Relaxed structures: In0.5Ga0.5As/In0.9375Ga0.0625As0.625P0.375 on InP(001)

Each layer is strained to the substrate's lattice, and an alloy is one quasirandom cell.

A superlattice of the two layers (As39Ga13In35P9), relaxed in r2SCAN:
96
Lattice="8.3226 0 0 0 8.3226 0 0 0 35.814" pbc="T T T"
Ga 4.184 0.032 0.651
Ga 4.18 4.131 0.658
Ga 8.296 4.172 0.686
In 8.296 8.315 0.709
As 2.085 4.152 1.981
As 2.203 0.017 2.084
As 6.227 4.229 2.069
As 6.114 8.244 2.173
In 2.126 2.122 3.618
In 6.202 2.112 3.625
In 2.125 6.209 3.587
Ga 6.186 6.2 3.555
As 8.204 6.242 4.961
As 0.005 2.073 5.121
As 4.273 6.138 5.104
As 4.163 2.189 5.248
Ga 4.203 4.207 6.628
In 8.284 4.207 6.608
In 4.198 8.283 6.63
In 8.275 8.269 6.618
As 2.184 4.272 8.023
As 6.139 4.168 8.14
As 2.074 8.21 8.14
As 6.239 0.004 8.258
In 2.116 2.115 9.534
Ga 2.12 6.202 9.528
Ga 6.21 6.212 9.543
Ga 6.201 2.121 9.558
As 0.003 6.135 10.831
As 8.218 2.193 10.942
As 4.166 6.239 10.951
As 4.263 2.077 11.065
Ga 8.284 4.205 12.338
In 8.29 8.288 12.332
Ga 4.193 4.199 12.363
Ga 4.203 8.278 12.381
As 2.072 4.17 13.643
As 2.171 8.318 13.744
As 6.245 4.274 13.765
As 6.162 8.207 13.867
In 2.102 2.117 15.257
In 6.226 2.111 15.262
In 2.088 6.21 15.278
Ga 6.229 6.206 15.3
As 8.225 6.213 16.746
As 0.003 2.104 16.798
As 4.163 2.123 16.837
As 4.254 6.19 16.76
In 4.186 8.3 18.299
In 8.298 8.314 18.308
In 4.184 4.177 18.432
In 8.3 4.163 18.398
As 2.086 8.313 19.842
As 6.237 0.02 19.904
P 6.248 4.139 19.921
P 2.075 4.166 19.862
In 2.113 2.115 21.381
In 2.079 6.203 21.374
In 6.246 6.204 21.393
In 6.211 2.117 21.474
P 4.126 2.093 22.947
As 0.008 6.233 22.948
As 4.155 6.234 22.941
As 0.037 2.089 22.976
In 4.134 0.039 24.461
In 4.134 4.127 24.477
In 0.034 4.179 24.54
In 0.034 8.305 24.525
As 6.226 0.021 26.02
As 6.226 4.142 26.023
As 2.105 4.248 26.127
As 2.105 8.239 26.124
In 2.08 2.085 27.605
In 6.244 2.085 27.612
Ga 2.136 6.239 27.57
In 6.194 6.24 27.556
As 0.1 6.227 28.983
P 4.06 6.234 28.976
P 0.003 2.098 29.071
P 4.158 2.088 29.06
In 0.023 0.027 30.523
In 4.132 4.177 30.506
In 4.128 8.304 30.472
In 0.023 4.136 30.588
P 6.206 4.164 31.987
As 6.22 8.321 32.032
As 2.095 0.027 32.101
P 2.113 4.135 32.052
In 6.167 2.142 33.543
In 2.103 6.181 33.544
In 6.217 6.181 33.522
In 2.152 2.144 33.64
As 8.287 2.184 35.08
As 8.314 6.142 35.064
As 4.168 6.233 35.141
P 4.197 2.094 35.178
